Relaxed surfaces of Ir2BeO4 (Pnma)

Miller indices refer to the conventional cell with roughly a = 10.2 Å, b = 5.9 Å, c = 4.6 Å. A slab's termination, or an adsorbate's site, needn't be the most stable one. Unless it was free, the lattice is the bulk crystal's, which may come from another functional.

A (010) slab (16 Be, 32 Ir and 64 O atoms), relaxed in r2SCAN:
112
Lattice="4.5371 0 0 0 20.6527 0 0 0 26.253" pbc="T T F"
O 0.872 13.396 7.547
O 0.774 2.769 7.643
O 1.409 8.284 7.564
O 1.439 18.279 7.625
Ir 4.224 1.104 7.706
Ir 2.521 16.597 7.717
Be 2.124 9.306 8.531
Be 0.18 14.421 8.466
O 1.364 0.347 8.606
O 3.153 14.54 8.611
Be 2.003 19.463 8.638
O 3.575 19.621 8.616
Ir 2.351 2.187 8.709
Be 0.196 3.989 8.672
O 3.184 4.01 8.72
Ir 0.18 7.487 8.741
O 0.841 15.927 8.694
Ir 4.397 17.729 8.696
O 0.866 5.682 8.778
O 3.663 9.169 8.79
O 1.481 10.864 8.819
Ir 2.154 12.684 8.757
O 1.238 8.667 10.009
O 1.095 13.851 10.048
O 0.981 3.513 10.055
Ir 2.215 5.109 10.067
Ir 0.072 10.312 10.099
O 1.254 19.027 10.1
Ir 0.001 20.604 10.131
Ir 2.249 15.49 10.17
O 3.437 6.803 10.28
O 3.43 12.019 10.319
O 3.282 1.678 10.416
O 3.474 17.215 10.441
O 3.554 4.619 11.581
Be 4.235 6.134 11.564
O 1.275 6.173 11.578
Ir 2.275 7.947 11.595
O 3.242 9.793 11.582
Be 2.604 11.327 11.59
O 1.03 11.37 11.612
O 0.942 0.989 11.661
Be 2.513 0.978 11.69
Ir 4.494 2.806 11.661
Ir 0.044 13.141 11.651
O 3.59 14.976 11.655
O 1.31 16.511 11.71
Be 4.276 16.497 11.711
Ir 2.284 18.323 11.718
O 3.246 20.129 11.663
O 3.484 6.813 12.897
O 3.357 11.995 12.933
O 3.301 1.643 12.988
O 3.495 17.154 13.023
Ir 2.254 5.162 13.075
Ir 0.028 10.327 13.072
Ir 4.523 0.001 13.178
O 1.227 8.661 13.23
Ir 2.296 15.489 13.181
O 1.032 3.52 13.265
O 1.088 13.821 13.32
O 1.216 19.003 13.356
Ir 0.016 7.492 14.535
Be 2.007 9.318 14.542
O 3.579 9.305 14.543
Ir 2.226 2.357 14.592
Be 0.244 4.185 14.563
O 3.21 4.174 14.592
O 0.977 5.686 14.59
O 1.322 10.84 14.598
Ir 2.312 12.675 14.602
O 3.299 14.446 14.641
O 1.285 0.544 14.672
Be 0.336 14.489 14.663
O 0.974 16.022 14.671
Ir 0.007 17.869 14.658
O 3.544 19.643 14.675
Be 1.967 19.682 14.689
O 1.014 3.485 15.837
O 1.205 8.601 15.812
O 1.161 13.797 15.934
O 1.168 19.013 15.973
Ir 2.27 5.212 16.122
Ir 4.518 10.326 16.083
Ir 4.484 0.055 16.186
O 3.25 1.65 16.198
O 3.523 6.789 16.153
O 3.364 11.965 16.205
Ir 2.34 15.503 16.155
O 3.507 17.149 16.244
O 3.75 14.952 17.434
O 0.916 1.153 17.533
Ir 0.082 2.976 17.544
Ir 4.423 13.131 17.496
O 1.395 16.647 17.463
Ir 2.449 18.329 17.512
O 3.134 20.134 17.475
Be 2.465 1.174 17.581
O 3.633 4.816 17.647
O 1.306 6.195 17.637
Be 4.272 6.353 17.615
Ir 2.129 8.087 17.557
O 3.109 9.889 17.559
O 0.884 11.276 17.642
Be 4.392 16.51 17.722
Be 2.448 11.395 17.787
Ir 1.955 4.059 18.547
Ir 0.252 9.219 18.536
O 3.042 2.394 18.61
O 3.708 7.537 18.628
O 3.141 12.42 18.706
O 3.678 17.532 18.689

A (010) slab (8 Be, 16 Ir and 32 O atoms), relaxed in r2SCAN with the first 22 atoms held:
56
Lattice="4.5371 0 0 0 10.3263 0 0 0 26.0887" pbc="T T F"
O 0.963 1.016 11.635
Be 2.537 1.002 11.635
Ir 4.52 2.811 11.635
O 3.583 4.649 11.635
O 1.306 6.179 11.635
Be 4.269 6.165 11.635
Ir 2.286 7.974 11.635
O 3.223 9.812 11.635
O 3.315 1.668 12.962
O 3.491 6.831 12.962
Ir 0 0 13.127
Ir 2.269 5.163 13.127
O 1.046 3.495 13.291
O 1.222 8.658 13.291
O 1.314 0.515 14.618
Ir 2.251 2.352 14.618
O 3.231 4.147 14.618
Be 0.268 4.161 14.618
O 0.954 5.678 14.618
Ir 0.017 7.516 14.618
Be 2 9.324 14.618
O 3.574 9.31 14.618
O 0.771 2.736 7.602
O 1.498 7.899 7.602
Ir 4.239 1.051 7.687
Ir 2.566 6.215 7.687
O 1.419 0.337 8.583
Ir 2.367 2.191 8.631
Be 0.224 3.951 8.615
O 3.185 4.097 8.594
O 0.85 5.5 8.583
Ir 4.439 7.354 8.631
Be 2.045 9.114 8.615
O 3.62 9.26 8.594
O 1.008 3.53 10.05
O 1.261 8.693 10.05
Ir 2.242 5.113 10.105
Ir 0.027 10.276 10.105
O 3.31 1.705 10.368
O 3.496 6.868 10.368
O 1.091 3.504 15.914
O 1.177 8.667 15.914
Ir 4.511 0.018 16.127
Ir 2.295 5.181 16.127
O 3.317 1.65 16.21
O 3.489 6.813 16.21
O 0.918 1.147 17.446
O 3.684 4.623 17.429
O 1.351 6.311 17.446
O 3.122 9.786 17.429
Ir 4.388 2.82 17.481
Ir 2.418 7.983 17.481
Be 2.455 1.019 17.703
Be 4.351 6.182 17.703
O 3.165 2.037 18.672
O 3.64 7.201 18.672

A (121) slab (20 Be, 40 Ir and 80 O atoms), relaxed in r2SCAN:
140
Lattice="10.8601 0 0 3.791 10.6229 0 0 0 27.7731" pbc="T T F"
O 5.53 8.413 6.827
Ir 3.97 8.729 7.732
O 12.989 9.63 7.994
O 10.254 9.008 8.174
Ir 6.436 8.271 8.516
O 7.188 10.139 8.481
O 10.831 5.99 8.665
O 5.881 6.412 8.733
O 8.271 7.075 8.794
Be 11.647 9.521 8.783
O 3.199 7.245 8.919
Ir 10.478 0.129 8.974
Be 10.473 4.537 9.033
Ir 12.769 5.468 9.003
Ir 9.093 10.528 9.001
Ir 7.46 5.322 9.151
O 11.768 3.729 9.286
Be 2.938 0.696 9.392
Ir 8.301 2.125 9.41
O 3.792 4.797 9.388
Be 4.486 6.208 9.402
O 7.315 0.341 9.549
O 6.787 3.314 9.533
O 9.097 4.064 9.507
Ir 10.032 7.588 9.574
O 1.477 0.853 9.898
O 4.22 1.32 9.993
O 11.807 8.619 10.265
O 9.903 1.6 10.394
O 9.257 9.239 10.51
O 6.614 8.474 10.607
O 3.494 9.744 10.759
Ir 11.695 2.502 10.932
O 12.833 5.952 10.939
Ir 13.636 7.822 10.866
Be 6.538 3.626 11.123
O 7.047 5.309 11.125
O 4.5 6.565 11.091
Ir 3.563 4.753 11.403
O 10.105 6.466 11.353
Be 7.933 9.026 11.39
Ir 5.407 10.038 11.396
Ir 10.868 10.064 11.412
Ir 8.969 4.706 11.507
Be 9.994 0.492 11.62
O 2.628 2.932 11.815
Be 11.482 5.701 11.814
O 7.829 3.083 11.879
O 5.144 3.549 11.897
O 10.921 4.137 11.867
Ir 4.317 1.674 12.006
Ir 6.285 7.002 12.029
O 7.308 10.397 12.092
O 8.675 0.257 12.419
O 0.539 0.903 12.357
O 6.121 0.836 12.646
O 8.031 8.026 12.731
O 13.624 8.006 12.948
O 5.455 8.651 12.926
O 10.594 9.084 13.218
Ir 9.815 7.175 13.326
Ir 7.844 1.861 13.433
O 3.276 4.764 13.44
Be 2.703 3.215 13.472
O 8.974 5.31 13.458
O 11.56 5.948 13.46
O 6.283 5.874 13.782
Be 4.139 8.454 13.797
Ir 5.174 4.142 13.887
Ir 10.604 4.142 13.887
Ir 7.069 9.453 13.887
Ir 12.499 9.453 13.887
O 4.064 2.409 13.991
Be 9.999 10.452 13.976
O 9.647 2.335 14.313
O 1.373 2.973 14.315
O 7.071 3.519 14.333
Be 7.644 5.068 14.301
Ir 2.503 6.422 14.341
Ir 0.532 1.109 14.447
O 3.544 9.822 14.555
O 7.583 0.277 14.826
O 8.683 10.255 14.847
O 2.316 0.257 15.043
O 4.226 7.447 15.127
O 9.808 7.38 15.416
O 12.532 8.027 15.354
Ir 4.062 1.281 15.744
O 6.83 8.509 15.681
Ir 6.03 6.609 15.767
O 10.286 4.146 15.906
O 5.203 4.734 15.877
O 2.518 5.2 15.894
Be 9.725 2.582 15.959
O 7.719 5.351 15.958
Be 11.213 7.792 16.154
Ir 1.378 3.577 16.266
O 11.102 1.817 16.421
Ir 6.784 3.531 16.37
Ir 3.27 8.842 16.361
Ir 8.731 8.869 16.378
Be 6.205 9.881 16.383
O 3.3 2.974 16.648
O 5.848 1.718 16.682
Be 3.809 4.657 16.651
O 8.374 2.331 16.834
Ir 9.512 5.781 16.841
Ir 7.572 0.462 16.907
O 10.644 9.163 17.014
O 7.524 10.432 17.166
O 4.881 9.668 17.263
O 11.304 6.683 17.379
O 13.191 10.287 17.508
O 6.127 6.964 17.78
O 8.87 7.431 17.875
Ir 0.315 0.695 18.199
O 3.56 4.97 18.24
O 3.032 7.942 18.224
O 12.11 4.219 18.266
Be 5.861 2.076 18.371
O 6.555 3.486 18.385
Ir 12.906 6.158 18.363
Be 7.409 7.587 18.381
O 9.439 4.554 18.487
Ir 2.888 2.961 18.622
Be 10.734 3.747 18.74
Ir 8.438 2.815 18.77
Ir 10.729 8.154 18.799
Ir 5.045 8.379 18.772
O 7.148 1.038 18.854
O 2.076 1.208 18.979
O 4.466 1.871 19.04
Be 13.351 9.385 18.99
O 10.376 2.294 19.108
Ir 3.911 0.012 19.257
O 6.95 8.768 19.293
O 3.884 9.899 19.6
O 12.009 9.276 19.779
Ir 10.168 10.177 20.041
O 8.608 10.493 20.946

A (111) slab (16 Be, 32 Ir and 64 O atoms), relaxed in r2SCAN with the first 44 atoms held:
112
Lattice="7.4956 0 0 2.7463 10.9397 0 0 0 28.091" pbc="T T F"
O 4.357 6.802 11.483
O 5.518 3.869 11.737
O 6.887 1.22 11.802
Ir 4.925 1.918 11.881
Ir 3.748 4.874 11.944
Ir 6.319 7.397 11.855
O 3.138 9.81 11.909
Ir 5.121 10.344 11.944
Ir 1.177 2.35 12.033
Ir 2.571 7.829 12.007
O 7.104 10.877 11.979
O 8.105 8.527 12.086
O 1.978 5.878 12.151
O 3.139 2.945 12.406
Be 7.472 0.122 12.926
O 5.726 8.833 13.184
O 1.504 0.69 13.319
O 8.105 3.839 13.343
Be 8.521 5.451 13.329
O 6.993 6.14 13.375
Ir 6.122 4.278 13.649
Ir 7.496 9.747 13.649
O 5.252 2.415 13.922
Be 3.724 3.104 13.968
O 4.14 4.716 13.954
O 3.245 7.865 13.978
O 9.266 10.662 14.113
Be 4.773 8.433 14.372
O 1.61 5.61 14.892
O 2.772 2.677 15.146
O 4.14 0.028 15.211
Ir 2.178 0.726 15.291
Ir 3.573 6.205 15.264
O 7.887 8.618 15.319
Ir 5.926 1.158 15.442
Ir 1.002 3.681 15.353
Ir 7.32 6.637 15.416
Ir 2.375 9.151 15.353
O 4.358 9.684 15.388
O 5.358 7.335 15.495
O 6.727 4.686 15.56
O 7.888 1.753 15.815
Be 7.472 9.87 16.335
O 2.979 7.641 16.593
O 8.728 10.304 7.258
Be 10.067 10.82 7.778
O 7.129 8.001 8.217
O 8.311 5.133 8.352
O 3.225 0.048 8.528
Ir 5.058 0.791 8.517
O 2.24 2.48 8.471
Ir 9.014 8.641 8.494
O 7.141 1.243 8.576
Ir 7.875 3.177 8.608
Ir 6.522 6.138 8.572
O 3.415 9.769 8.645
O 4.78 7.154 8.741
Ir 5.412 9.056 8.672
Ir 4.092 3.319 8.754
O 5.976 4.104 9.031
Be 2.629 1.246 9.36
Be 3.803 6.661 9.834
O 3.368 5.06 9.898
O 8.544 9.917 9.864
O 4.221 1.816 9.98
O 2.251 7.339 9.954
Ir 7.476 0.013 10.233
Ir 1.39 5.506 10.23
O 6.891 5.929 10.536
O 7.994 3.667 10.565
Be 6.45 4.308 10.551
O 6.018 9.032 10.595
O 1.755 0.911 10.683
Be 7.547 9.607 10.994
O 8.998 10.431 16.701
O 5.363 2.654 16.75
Be 5.825 4.239 16.77
O 4.279 4.915 16.77
Ir 3.375 3.083 17.053
Ir 4.753 8.563 17.087
O 2.489 1.236 17.312
Be 0.977 1.916 17.375
O 1.371 3.511 17.356
O 7.993 6.686 17.379
O 6.503 9.484 17.511
Be 1.979 7.26 17.727
O 6.349 4.456 18.336
O 7.496 1.473 18.574
Ir 8.323 5.049 18.693
Ir 4.511 5.521 18.739
O 5.188 7.428 18.717
O 4.141 9.765 18.655
Ir 9.681 10.46 18.701
Ir 5.743 2.499 18.792
O 2.588 6.131 18.78
Ir 7.165 7.967 18.809
O 9.127 8.489 18.819
Ir 5.913 10.899 18.855
O 3.972 3.517 18.978
O 5.123 0.555 19.207
Be 2.792 2.95 19.822
Be 4.811 8.731 19.943
O 7.985 6.565 19.978
O 2.594 1.437 20.112
O 1.466 3.693 20.088
O 6.279 9.332 20.081
Ir 2.457 7.389 20.341
Ir 0.645 1.857 20.421
Be 5.896 0.76 20.623
O 9.976 10.905 20.673
O 6.134 2.28 20.787
O 3.906 8.176 21.087

A (011) slab (12 Be, 24 Ir and 48 O atoms), relaxed in r2SCAN with the first 28 atoms held:
84
Lattice="7.4956 0 0 0 10.3263 0 0 0 24.3743" pbc="T T F"
Ir 0.175 2.352 10.772
Ir 3.923 2.811 10.772
O 2.244 6.831 10.787
O 5.992 8.658 10.787
O 2.137 1.668 10.927
O 5.885 3.495 10.927
Be 3.771 6.165 10.971
Be 0.023 9.324 10.971
O 7.104 0.515 11.517
O 3.356 4.649 11.517
Ir 5.121 0 11.661
Ir 1.373 5.163 11.661
O 6.886 5.678 11.804
O 3.138 9.812 11.804
Be 2.723 1.002 12.35
Be 6.471 4.161 12.35
O 4.357 6.831 12.394
O 0.609 8.658 12.394
O 4.25 1.668 12.534
O 0.503 3.495 12.534
Ir 6.319 7.516 12.55
Ir 2.571 7.974 12.55
O 1.978 6.179 13.33
O 5.726 9.31 13.33
Ir 0 0 13.466
Ir 3.748 5.163 13.466
O 1.77 1.016 13.603
O 5.518 4.147 13.603
O 5.076 6.828 7.217
O 1.328 8.662 7.217
O 5.112 1.853 7.432
Ir 3.284 2.611 7.41
Ir 7.032 2.552 7.41
O 1.364 3.31 7.432
Be 6.402 6.129 7.514
Be 2.655 9.36 7.514
O 2.453 0.575 7.807
O 6.201 4.588 7.807
Ir 0.387 0.09 8.012
Ir 4.135 5.073 8.012
O 2.275 5.717 8.223
O 6.023 9.772 8.223
Be 5.432 0.869 8.632
Be 1.684 4.294 8.632
O 7.184 6.816 8.759
O 3.436 8.674 8.759
Ir 1.655 7.506 8.907
Ir 5.403 7.984 8.907
O 7.026 1.54 9.049
O 3.278 3.623 9.049
Ir 6.483 5.165 9.831
O 4.796 6.314 9.806
O 1.048 9.175 9.806
Ir 2.735 10.325 9.831
O 4.51 1.003 9.96
O 0.762 4.16 9.96
Ir 4.943 2.371 14.406
Ir 1.196 2.792 14.406
O 7.023 6.784 14.374
O 3.275 8.705 14.374
O 6.894 1.665 14.56
O 3.147 3.498 14.56
Be 1.026 6.133 14.557
Be 4.774 9.357 14.557
O 4.381 0.529 15.178
O 0.633 4.634 15.178
Ir 2.406 0.034 15.319
Ir 6.153 5.129 15.319
O 4.161 5.672 15.397
O 0.414 9.817 15.397
O 1.574 6.936 15.898
O 5.322 8.554 15.898
Ir 3.512 7.544 16.04
Ir 7.26 7.945 16.04
Be 0.042 1.065 16.104
O 1.521 1.699 16.078
O 5.268 3.464 16.078
Be 3.79 4.098 16.104
O 6.932 6.113 16.854
O 3.184 9.377 16.854
Ir 1.423 5.231 16.973
Ir 5.171 10.259 16.973
O 6.63 0.93 17.373
O 2.882 4.234 17.373
